Relaxed surfaces of CuIn2PSe2 (I-4m2)

Miller indices refer to the conventional cell with roughly a = 4.2 Å, c = 17.6 Å. A slab's termination, or an adsorbate's site, needn't be the most stable one. Unless it was free, the lattice is the bulk crystal's, which may come from another functional.

A (116) slab (5 Cu, 10 In, 5 P and 10 Se atoms), relaxed in r2SCAN+rVV10:
30
Lattice="5.8414 0 0 0 12.3249 0 0 0 22.8302" pbc="T T F"
P 4.518 0.02 7.095
Se 4.386 4.215 7.1
Se 4.326 8.077 7.139
In 3.234 10.332 7.756
In 3.301 2.082 7.872
Cu 3.259 6.097 7.881
Cu 5.515 3.991 9.176
Se 1.318 5.874 9.194
In 5.768 8.067 9.318
In 5.775 12.265 9.319
P 1.374 10.17 9.42
Se 1.303 2.162 9.517
Se 4.307 3.859 11.295
In 2.836 6.021 11.313
Cu 2.808 1.943 11.415
P 4.308 8.105 11.415
Se 4.307 0.027 11.535
In 2.836 10.189 11.517
Se 1.303 1.723 13.313
P 1.374 6.04 13.41
In 5.775 3.946 13.511
In 5.768 8.143 13.512
Se 1.318 10.336 13.636
Cu 5.515 12.219 13.655
Cu 3.259 10.114 14.95
In 3.301 1.803 14.958
In 3.234 5.878 15.075
P 4.518 3.866 15.735
Se 4.326 8.133 15.691
Se 4.386 11.995 15.73

A (100) slab (5 Cu, 10 In, 5 P and 10 Se atoms), relaxed in r2SCAN+rVV10:
30
Lattice="4.1305 0 0 0 17.3352 0 0 0 22.601" pbc="T T F"
Se 0 1.187 6.904
Se 0 7.377 6.96
P 0 12.976 6.951
In 2.065 14.195 7.622
In 2.065 2.475 7.721
Cu 2.065 8.242 7.662
In 0 6.01 9.075
Cu 0 0.221 9.155
P 2.065 4.453 9.2
In 0 11.631 9.152
Se 2.065 16.244 9.247
Se 2.065 10.019 9.252
Se 0 1.414 11.301
In 2.065 3.064 11.301
Se 0 7.422 11.301
Cu 2.065 8.735 11.301
P 0 13.094 11.301
In 2.065 14.58 11.301
Se 2.065 10.019 13.349
Cu 0 0.221 13.446
P 2.065 4.453 13.401
In 0 11.631 13.449
Se 2.065 16.244 13.354
In 0 6.01 13.526
In 2.065 2.475 14.88
Cu 2.065 8.242 14.939
In 2.065 14.195 14.979
Se 0 7.377 15.641
P 0 12.976 15.65
Se 0 1.187 15.697

A (101) slab (4 Cu, 8 In, 4 P and 8 Se atoms), relaxed in r2SCAN+rVV10 with the first 10 atoms held:
24
Lattice="4.1305 0 0 -2.0653 8.9103 0 0 0 29.4599" pbc="T T F"
In 2.065 1.342 11.56
Se 0 5.778 12.617
Cu 2.065 6.995 12.907
P 2.065 2.301 13.911
In 0 3.738 14.254
Se 2.065 7.734 15.206
In 2.065 0.385 15.578
Se 0 4.82 16.635
Cu 2.065 6.038 16.925
P 2.065 1.344 17.929
Se 0 0.687 6.962
In 2.065 1.794 7.973
Se 0 6.706 8.4
Cu 2.065 7.881 8.787
P 2.065 3.312 9.938
In 0 4.855 10.104
Se 2.065 8.697 11.144
In 0 2.783 18.213
Se 2.065 6.873 19.177
In 0 8.403 19.712
Cu 2.065 4.864 20.336
Se 0 3.848 20.7
In 0 1.498 21.822
P 2.065 0.154 22.191

A (314) slab (9 Cu, 18 In, 9 P and 18 Se atoms), relaxed in r2SCAN+rVV10 with the first 20 atoms held:
54
Lattice="9.1465 0 0 1.8653 12.928 0 0 0 25.3966" pbc="T T F"
P 3.641 8.053 10.723
In 2.707 12.807 10.922
Se 9.866 11.114 11.084
Cu 7.281 2.909 11.348
Se 5.629 1.167 11.612
In 4.574 5.939 11.775
P 2.708 4.228 11.974
In 1.774 8.982 12.172
Se 8.934 7.289 12.335
Cu 8.214 12.012 12.599
Se 6.561 10.271 12.863
In 3.642 2.114 13.025
P 1.775 0.404 13.224
In 0.841 5.157 13.423
Se 8.001 3.465 13.585
Cu 7.281 8.187 13.849
Se 5.629 6.446 14.114
In 4.574 11.217 14.276
P 2.708 9.507 14.475
In 9.055 1.333 14.674
Se 1.482 9.658 7.06
In 2.377 12.177 7.461
Se 8.134 12.542 7.795
P 3.757 2.653 7.974
Cu 7.847 1.108 8.433
Se 9.893 5.759 8.438
In 2.103 7.906 8.734
Cu 9.081 10.502 8.761
In 6.045 3.082 8.892
Se 7.401 8.812 8.946
In 4.257 0.478 9.214
P 4.328 11.701 9.346
In 2.16 3.834 9.506
Se 9.158 2.196 9.982
Cu 8.413 6.915 9.96
Se 6.674 5.147 10.406
In 5.57 9.757 10.434
Se 9.062 12.433 14.855
Cu 6.633 4.483 15.294
Se 4.724 2.779 15.368
In 3.673 7.45 15.571
Cu 5.281 0.557 15.67
P 1.759 5.655 15.806
Se 7.979 8.746 16.138
In 10.108 10.317 16.118
In 2.385 3.25 16.388
Se 5.744 11.844 16.591
In 8.584 6.253 16.667
Cu 5.925 9.51 16.971
P 0.523 1.813 17.169
In 3.37 12.455 17.462
Se 6.716 4.981 17.592
Se 4.02 8.631 17.966
P 2.38 10.289 18.296

A (215) slab (7 Cu, 14 In, 7 P and 14 Se atoms), relaxed in r2SCAN+rVV10 with the first 15 atoms held:
42
Lattice="9.2361 0 0 -4.6181 9.8211 0 0 0 25.4505" pbc="T T F"
In -0.924 8.167 11.005
P 1.847 0.084 11.125
Cu 5.542 5.212 11.533
Se 3.694 6.751 11.759
In 2.771 2.257 12.061
Se 0.924 4.107 12.122
In 4.618 9.035 12.635
P 7.389 0.952 12.756
Cu 1.847 6.08 13.163
Se 0 7.619 13.39
In -0.924 3.125 13.691
Se 6.465 4.975 13.752
In 5.542 0.083 14.266
P 3.694 1.821 14.386
Cu -1.847 6.949 14.793
Se 2.706 1.531 7.239
P 4.424 8.217 7.591
In -0.658 9.152 7.688
In -2.628 7.178 8.077
Se 1.706 5.103 8.289
In 0.761 0.486 8.736
Cu 3.09 3.302 8.721
Se -0.977 2.408 8.822
In 2.853 7.158 9.252
P 1.023 8.985 9.564
Cu 0.114 4.301 9.834
Se -1.822 5.827 10.188
In 6.485 1.398 10.378
Se 4.622 3.245 10.522
Se -3.583 8.62 15.058
In 4.674 3.906 15.426
Se 2.807 5.813 15.387
Cu 3.584 7.957 15.798
In 1.923 1.1 15.992
P -0.031 2.828 16.136
In 0.489 5.319 16.402
Se 1.954 9.362 16.68
In 7.019 2.065 17.124
Se -1.247 6.91 17.223
Cu -0.295 9.027 17.345
P 4.896 3.096 17.929
Se 3.473 1.243 18.175

A (314) slab (9 Cu, 18 In, 9 P and 18 Se atoms), relaxed in r2SCAN+rVV10 with the first 20 atoms held:
54
Lattice="9.1465 0 0 1.8653 12.928 0 0 0 25.4332" pbc="T T F"
Se 7.494 8.817 10.76
In 4.574 0.66 10.922
P 4.573 11.877 11.121
In 1.774 3.703 11.32
Se 8.934 2.01 11.482
Cu 8.214 6.733 11.746
Se 6.561 4.992 12.01
In 5.507 9.763 12.172
P 3.641 8.053 12.371
In 2.707 12.807 12.57
Se 9.866 11.114 12.733
Cu 7.281 2.909 12.997
Se 5.629 1.167 13.261
In 4.574 5.939 13.423
P 2.708 4.228 13.622
In 1.774 8.982 13.821
Se 8.934 7.289 13.983
Cu 8.214 12.012 14.247
Se 6.561 10.271 14.511
In 3.642 2.114 14.674
P 5.4 10.302 7.079
Se 0.679 0.539 7.742
In 6.739 12.282 7.709
In 3.054 1.503 7.88
Se 7.199 3.371 7.927
P 4.515 6.51 8.314
In 6.009 8.462 8.638
In 3.602 11.253 8.727
Cu 8.724 4.642 8.928
Se 1.628 9.591 8.934
Cu 8.227 1.63 9.184
In 5.588 4.591 9.552
Se 8.509 12.646 9.563
P 3.687 2.86 9.92
In 2.881 7.536 9.932
Se 9.947 5.908 10.335
Cu 9.209 10.528 10.472
P 1.851 0.32 14.882
In 0.893 5.213 15.149
Se 7.919 3.605 15.271
Cu 7.449 8.25 15.625
In 8.844 1.255 15.697
Se 5.457 6.546 15.882
In 4.632 11.153 16.119
Cu 5.811 4.216 16.235
P 2.455 9.748 16.197
Se 8.813 12.721 16.575
In 3.122 7.406 16.763
In 9.009 10.098 16.922
Se 4.299 2.668 17.106
Cu 4.789 0.413 17.403
P 1.152 6.068 17.577
Se 8.578 7.597 17.772
Se 6.181 11.207 18.154

A (112) slab (5 Cu, 10 In, 5 P and 10 Se atoms), relaxed in r2SCAN+rVV10 with the first 12 atoms held:
30
Lattice="5.8414 0 0 0 9.1465 0 0 0 28.179" pbc="T T F"
Se 1.46 8.934 11.721
In 2.921 4.574 11.794
P 4.381 2.708 12.706
Cu 0 7.281 12.706
In 2.921 0.841 13.618
Se 1.46 5.629 13.69
Se 4.381 8.001 14.489
In 0 3.642 14.561
P 1.46 1.775 15.473
Cu 2.921 6.348 15.473
In 0 9.055 16.385
Se 4.381 4.696 16.458
P 3.742 5.287 7.291
Se 2.13 6.821 7.998
In 3.206 3.134 8.509
Se 4.277 0.809 8.864
In 5.773 5.55 8.946
Cu 2.917 8.135 9.909
P 1.28 3.649 10.022
In 5.762 1.677 10.831
Se 4.424 6.594 10.975
In 2.971 2.612 17.298
Se 1.381 6.983 17.265
P 4.534 0.918 18.353
Cu 5.701 5.293 18.428
In 3.312 7.919 18.68
Se 1.42 3.56 19.183
Cu 3.197 4.783 19.868
Se 4.644 6.454 20.278
In 4.906 2.694 20.584
